Relaxed structures: Ba2Sr2P2O

Biaxial strain was applied to Ba2Sr2P2O in the (001) plane. Positive strain is tensile. Indices refer to the conventional cell of the ordered crystal (I4/mmm). The atoms and the rest of the lattice relaxed, so that the only stress is the imposed one.

Ba2Sr2P2O (I4/mmm), relaxed in PBEsol+D3(BJ) (VASP):
{"group": "I4/mmm", "cell": {"a": 4.777, "c": 16.334}, "sites": [["Ba", "4e", 0, 0, 0.1741], ["O", "2a", 0, 0, 0], ["P", "4e", 0, 0, 0.3694], ["Sr", "4c", 0, 0.5, 0]]}

Ba2Sr2P2O (I4/mmm), -1% biaxial strain in the (001) plane, relaxed in HSE06 (our DFT code):
{"group": "I4/mmm", "cell": {"a": 4.815, "c": 16.863}, "sites": [["Ba", "4e", 0, 0, 0.1736], ["O", "2a", 0, 0, 0], ["P", "4e", 0, 0, 0.3693], ["Sr", "4c", 0, 0.5, 0]]}

Ba2Sr2P2O (I4/mmm), -1% biaxial strain in the (001) plane, relaxed in PBEsol (our DFT code):
{"group": "I4/mmm", "cell": {"a": 4.775, "c": 16.657}, "sites": [["Ba", "4e", 0, 0, 0.1737], ["O", "2a", 0, 0, 0], ["P", "4e", 0, 0, 0.3695], ["Sr", "4c", 0, 0.5, 0]]}

Ba2Sr2P2O (I4/mmm), -1% biaxial strain in the (001) plane, relaxed in r2SCAN (our DFT code):
{"group": "I4/mmm", "cell": {"a": 4.827, "c": 16.882}, "sites": [["Ba", "4e", 0, 0, 0.1735], ["O", "2a", 0, 0, 0], ["P", "4e", 0, 0, 0.3696], ["Sr", "4c", 0, 0.5, 0]]}

Ba2Sr2P2O (I4/mmm), +1% biaxial strain in the (001) plane, relaxed in HSE06 (our DFT code):
{"group": "I4/mmm", "cell": {"a": 4.912, "c": 16.686}, "sites": [["Ba", "4e", 0, 0, 0.1734], ["O", "2a", 0, 0, 0], ["P", "4e", 0, 0, 0.3696], ["Sr", "4c", 0, 0.5, 0]]}

Ba2Sr2P2O (I4/mmm), +1% biaxial strain in the (001) plane, relaxed in PBEsol (our DFT code):
{"group": "I4/mmm", "cell": {"a": 4.871, "c": 16.485}, "sites": [["Ba", "4e", 0, 0, 0.1734], ["O", "2a", 0, 0, 0], ["P", "4e", 0, 0, 0.3699], ["Sr", "4c", 0, 0.5, 0]]}

Ba2Sr2P2O (I4/mmm), +1% biaxial strain in the (001) plane, relaxed in r2SCAN (our DFT code):
{"group": "I4/mmm", "cell": {"a": 4.925, "c": 16.709}, "sites": [["Ba", "4e", 0, 0, 0.1733], ["O", "2a", 0, 0, 0], ["P", "4e", 0, 0, 0.3699], ["Sr", "4c", 0, 0.5, 0]]}

Ba2Sr2P2O (I4/mmm), +2% biaxial strain in the (001) plane, relaxed in HSE06 (our DFT code):
{"group": "I4/mmm", "cell": {"a": 4.961, "c": 16.602}, "sites": [["Ba", "4e", 0, 0, 0.1733], ["O", "2a", 0, 0, 0], ["P", "4e", 0, 0, 0.3698], ["Sr", "4c", 0, 0.5, 0]]}

Ba2Sr2P2O (I4/mmm), +2% biaxial strain in the (001) plane, relaxed in PBEsol (our DFT code):
{"group": "I4/mmm", "cell": {"a": 4.919, "c": 16.404}, "sites": [["Ba", "4e", 0, 0, 0.1733], ["O", "2a", 0, 0, 0], ["P", "4e", 0, 0, 0.3702], ["Sr", "4c", 0, 0.5, 0]]}

Ba2Sr2P2O (I4/mmm), +2% biaxial strain in the (001) plane, relaxed in r2SCAN (our DFT code):
{"group": "I4/mmm", "cell": {"a": 4.973, "c": 16.627}, "sites": [["Ba", "4e", 0, 0, 0.1732], ["O", "2a", 0, 0, 0], ["P", "4e", 0, 0, 0.3701], ["Sr", "4c", 0, 0.5, 0]]}

Ba2Sr2P2O (I4/mmm), +2% biaxial strain in the (001) plane, relaxed in PBEsol+D3(BJ) (VASP):
{"group": "I4/mmm", "cell": {"a": 4.872, "c": 16.184}, "sites": [["Ba", "4e", 0, 0, 0.1738], ["O", "2a", 0, 0, 0], ["P", "4e", 0, 0, 0.37], ["Sr", "4c", 0, 0.5, 0]]}

Ba2Sr2P2O (I4/mmm), +2% biaxial strain in the (001) plane, other dimensions held, relaxed in HSE06 (our DFT code):
{"group": "I4/mmm", "cell": {"a": 4.961, "c": 16.773}, "sites": [["Ba", "4e", 0, 0, 0.1731], ["O", "2a", 0, 0, 0], ["P", "4e", 0, 0, 0.3698], ["Sr", "4c", 0, 0.5, 0]]}

Ba2Sr2P2O (I4/mmm), +2% biaxial strain in the (001) plane, other dimensions held, relaxed in PBEsol (our DFT code):
{"group": "I4/mmm", "cell": {"a": 4.919, "c": 16.569}, "sites": [["Ba", "4e", 0, 0, 0.1731], ["O", "2a", 0, 0, 0], ["P", "4e", 0, 0, 0.3701], ["Sr", "4c", 0, 0.5, 0]]}

Ba2Sr2P2O (I4/mmm), +2% biaxial strain in the (001) plane, other dimensions held, relaxed in r2SCAN (our DFT code):
{"group": "I4/mmm", "cell": {"a": 4.973, "c": 16.793}, "sites": [["Ba", "4e", 0, 0, 0.173], ["O", "2a", 0, 0, 0], ["P", "4e", 0, 0, 0.3701], ["Sr", "4c", 0, 0.5, 0]]}
